Relaxed structures: CsAuTe2Se

Films of CsAuTe2Se were cut with (001), (010), (100) or (110) faces. Each has the bulk's composition, and bare surfaces. Indices refer to the conventional cell of the ordered crystal (C2/c). The in-plane lattice was held at the bulk's, and all atoms relaxed.

The (001) surface of CsAuTe2Se (C2/c), 11.4 Å film, relaxed in HSE06:
15
Lattice="6.955 0 0 -3.4775 6.9053 0 0 0 23.7726" pbc="T T F"
Te 3.381 1.214 6.334
Cs 1.244 4.556 7.688
Au 1.367 0.857 7.916
Se 4.796 2.573 7.976
Te 6.193 0.899 9.389
Te -1.196 5.903 10.349
Cs 3.669 2.402 11.886
Se 0.191 4.344 11.886
Au 3.669 6.121 11.886
Te 1.579 5.903 13.424
Te 1.145 0.899 14.384
Se 2.541 2.573 15.797
Au 5.971 0.857 15.856
Cs -0.862 4.556 16.085
Te 3.956 1.214 17.438

The (001) surface of CsAuTe2Se (C2/c), 11.4 Å film, relaxed in PBEsol:
15
Lattice="6.8256 0 0 -3.4128 6.6143 0 0 0 23.7726" pbc="T T F"
Te 3.489 1.205 6.558
Cs 1.497 4.424 7.941
Au 1.531 0.829 8.185
Se 4.827 2.659 8.228
Te 6.256 0.983 9.685
Te -1.165 5.482 10.303
Cs 3.601 2.185 11.886
Se 0.188 3.849 11.886
Au 3.601 5.783 11.886
Te 1.54 5.482 13.47
Te 0.945 0.983 14.088
Se 2.374 2.659 15.545
Au 5.67 0.829 15.587
Cs -1.122 4.424 15.832
Te 3.712 1.205 17.214

The (001) surface of CsAuTe2Se (C2/c), 11.4 Å film, relaxed in r2SCAN:
15
Lattice="6.9553 0 0 -3.4777 6.8123 0 0 0 23.7726" pbc="T T F"
Te 3.374 1.149 6.405
Cs 1.353 4.468 7.833
Au 1.372 0.828 8.013
Se 4.783 2.582 8.014
Te 6.208 0.948 9.502
Te -1.205 5.81 10.325
Cs 3.669 2.411 11.886
Se 0.191 4.227 11.886
Au 3.669 6.06 11.886
Te 1.587 5.81 13.448
Te 1.13 0.948 14.271
Au 5.965 0.828 15.759
Se 2.555 2.582 15.759
Cs -0.97 4.468 15.94
Te 3.964 1.149 17.367

The (010) surface of CsAuTe2Se (C2/c), 13.2 Å film, relaxed in HSE06:
20
Lattice="8.4466 0.3262 0 -2.0277 6.6565 0 0 0 24.9989" pbc="T T F"
Se 1.098 3.41 6.538
Cs 5.321 3.573 6.795
Te 0.043 1.623 8.079
Te 2.153 5.197 8.079
Au 2.112 0.082 8.254
Au 6.335 0.245 9.776
Te 4.241 1.767 10.004
Te 6.401 5.379 10.004
Cs 1.098 3.41 11.49
Se 5.321 3.573 11.529
Se 2.112 0.082 13.47
Cs 6.335 0.245 13.509
Te 3.191 1.887 14.995
Te -0.996 4.932 14.995
Au 1.098 3.41 15.223
Au 5.321 3.573 16.745
Te 7.39 2.032 16.92
Te 3.253 5.114 16.92
Cs 2.112 0.082 18.204
Se 6.335 0.245 18.461

The (010) surface of CsAuTe2Se (C2/c), 13.2 Å film, relaxed in PBEsol:
20
Lattice="8.0547 0.0016 0 -2.1862 6.466 0 0 0 24.9989" pbc="T T F"
Se 0.921 3.233 6.523
Cs 4.948 3.234 7.017
Te -0.117 1.438 8.116
Te 1.958 5.029 8.116
Au 2.014 0 8.403
Au 6.041 0.001 9.925
Te 3.884 1.43 10.233
Te 6.012 5.038 10.233
Cs 0.921 3.233 11.445
Se 4.948 3.234 11.851
Se 2.014 0 13.148
Cs 6.041 0.001 13.554
Te 3.077 1.805 14.766
Te -1.236 4.662 14.766
Au 0.921 3.233 15.074
Au 4.948 3.234 16.596
Te 7.078 1.797 16.883
Te 2.818 4.671 16.883
Cs 2.014 0 17.982
Se 6.041 0.001 18.476

The (010) surface of CsAuTe2Se (C2/c), 13.2 Å film, relaxed in r2SCAN:
20
Lattice="8.2747 0.2582 0 -2.0399 6.6525 0 0 0 24.9989" pbc="T T F"
Se 1.049 3.391 6.552
Cs 5.186 3.52 6.791
Te -0.017 1.588 8.113
Te 2.114 5.193 8.113
Au 2.069 0.065 8.319
Au 6.206 0.194 9.793
Te 4.094 1.701 10.044
Te 6.278 5.338 10.044
Cs 1.049 3.391 11.544
Se 5.186 3.52 11.599
Se 2.069 0.065 13.4
Cs 6.206 0.194 13.455
Te 3.161 1.883 14.955
Te -1.063 4.898 14.955
Au 1.049 3.391 15.206
Au 5.186 3.52 16.679
Te 7.271 1.996 16.886
Te 3.101 5.044 16.886
Cs 2.069 0.065 18.208
Se 6.206 0.194 18.446

The (100) surface of CsAuTe2Se (C2/c), 9.7 Å film, relaxed in HSE06:
30
Lattice="8.4444 0 0 0 13.8106 0 0 0 22.3455" pbc="T T F"
Te 3.278 1.425 7.051
Te 7.5 12.386 7.051
Au 5.467 0.126 7.528
Au 1.245 13.684 7.528
Cs 1.397 4.51 8.172
Cs 5.619 9.301 8.172
Se 5.584 3.464 8.529
Se 1.362 10.346 8.529
Te 7.426 1.657 9.226
Te 3.204 12.154 9.226
Te 6.166 5.692 9.681
Te 1.944 8.119 9.681
Cs 4.04 1.674 11.173
Se 8.262 3.275 11.173
Au 4.04 5.829 11.173
Au 8.262 7.981 11.173
Se 4.04 10.536 11.173
Cs 8.262 12.136 11.173
Te 1.914 5.692 12.664
Te 6.136 8.119 12.664
Te 0.654 1.657 13.12
Te 4.876 12.154 13.12
Se 2.496 3.464 13.817
Se 6.719 10.346 13.817
Cs 6.683 4.51 14.174
Cs 2.461 9.301 14.174
Au 2.613 0.126 14.817
Au 6.835 13.684 14.817
Te 4.802 1.425 15.295
Te 0.58 12.386 15.295

The (100) surface of CsAuTe2Se (C2/c), 9.7 Å film, relaxed in PBEsol:
30
Lattice="8.0547 0 0 0 13.2285 0 0 0 22.3455" pbc="T T F"
Te 3.368 1.417 6.722
Te 7.396 11.812 6.722
Au 1.215 0.212 7.542
Au 5.242 13.017 7.542
Cs 1.423 4.294 8.308
Cs 5.45 8.935 8.308
Se 5.316 3.261 8.38
Se 1.289 9.968 8.38
Te 7.184 1.314 9.106
Te 3.157 11.914 9.106
Te 5.984 5.433 9.713
Te 1.957 7.796 9.713
Cs 3.854 1.791 11.173
Se 7.881 2.923 11.173
Au 3.854 5.675 11.173
Au 7.881 7.553 11.173
Se 3.854 10.305 11.173
Cs 7.881 11.438 11.173
Te 1.723 5.433 12.633
Te 5.75 7.796 12.633
Te 0.523 1.314 13.239
Te 4.55 11.914 13.239
Se 2.391 3.261 13.965
Cs 6.284 4.294 14.037
Cs 2.257 8.935 14.037
Se 6.418 9.968 13.965
Au 6.493 0.212 14.804
Au 2.465 13.017 14.804
Te 4.339 1.417 15.624
Te 0.312 11.812 15.624

The (100) surface of CsAuTe2Se (C2/c), 9.7 Å film, relaxed in r2SCAN:
30
Lattice="8.2746 0 0 0 13.6246 0 0 0 22.3455" pbc="T T F"
Te 3.252 1.423 6.73
Te 7.389 12.201 6.73
Au 1.168 0.013 7.424
Au 5.305 13.611 7.424
Cs 1.448 4.429 8.306
Cs 5.585 9.196 8.306
Se 5.457 3.371 8.392
Se 1.32 10.254 8.392
Te 7.333 1.41 9.058
Te 3.195 12.215 9.058
Te 6.055 5.545 9.649
Te 1.918 8.079 9.649
Cs 3.959 1.752 11.173
Se 8.096 2.922 11.173
Au 3.959 5.664 11.173
Au 8.096 7.961 11.173
Se 3.959 10.703 11.173
Cs 8.096 11.872 11.173
Te 1.862 5.545 12.697
Te 6 8.079 12.697
Te 0.585 1.41 13.287
Te 4.722 12.215 13.287
Se 2.46 3.371 13.954
Cs 6.47 4.429 14.039
Cs 2.332 9.196 14.039
Se 6.598 10.254 13.954
Au 6.749 0.013 14.922
Au 2.612 13.611 14.922
Te 4.665 1.423 15.615
Te 0.528 12.201 15.615

The (110) surface of CsAuTe2Se (C2/c), 11.6 Å film, relaxed in HSE06:
20
Lattice="8.4448 0.1442 0 -1.0138 7.6654 0 0 0 22.6383" pbc="T T F"
Cs 1.694 6.278 6.572
Te 3.523 2.441 6.775
Se 6.452 5.345 7.22
Te 7.721 0.154 7.668
Au 1.383 2.718 8.212
Au 5.337 1.046 8.261
Te 7.685 3.977 9.202
Te 3.289 1.299 10.001
Se 0.468 5.863 10.093
Cs 4.133 5.16 10.414
Cs 8.272 0.978 12.225
Se 3.492 0.13 12.545
Te 0.671 4.695 12.637
Te 4.721 2.161 13.437
Au 2.577 3.276 14.426
Au 7.069 5.092 14.377
Te 4.684 5.984 14.97
Se 5.954 0.793 15.418
Te 0.437 3.552 15.863
Cs 1.253 7.381 16.067

The (110) surface of CsAuTe2Se (C2/c), 11.6 Å film, relaxed in PBEsol:
20
Lattice="8.0547 0.0007 0 -1.0931 7.3621 0 0 0 22.6383" pbc="T T F"
Cs 1.781 5.844 6.697
Te 3.461 2.261 6.888
Se 5.777 4.958 7.343
Te 7.516 0.043 7.765
Au 1.296 2.443 8.299
Au 5.251 1.096 8.57
Te 7.133 3.468 9.23
Se 0.304 5.728 9.959
Te 3.083 1.11 10.182
Cs 3.935 4.905 10.525
Cs 7.8 0.775 12.114
Te 0.597 4.569 12.456
Se 2.283 7.313 12.679
Te 4.602 2.211 13.409
Au 6.484 4.584 14.069
Au 2.385 3.236 14.339
Te 4.219 5.637 14.873
Se 5.958 0.722 15.295
Te 0.219 3.418 15.75
Cs 0.807 7.197 15.942

The (110) surface of CsAuTe2Se (C2/c), 11.6 Å film, relaxed in r2SCAN:
20
Lattice="8.2746 0.1134 0 -1.02 7.581 0 0 0 22.6383" pbc="T T F"
Te 3.565 2.331 6.688
Cs 1.885 6.075 6.661
Se 6.056 5.222 7.224
Te 6.614 7.662 7.576
Au 1.399 2.603 8.085
Au 5.356 1.08 8.375
Te 7.474 3.674 9.114
Te 3.254 1.314 10.016
Se 0.347 5.66 10.055
Cs 4.13 5.148 10.55
Cs 8.005 0.877 12.088
Se 3.513 0.251 12.584
Te 0.606 4.597 12.623
Te 4.661 2.35 13.524
Au 6.779 4.944 14.263
Au 2.461 3.309 14.553
Te 4.501 5.944 15.062
Se 6.078 0.802 15.414
Te 0.296 3.58 15.95
Cs 0.955 7.418 15.977
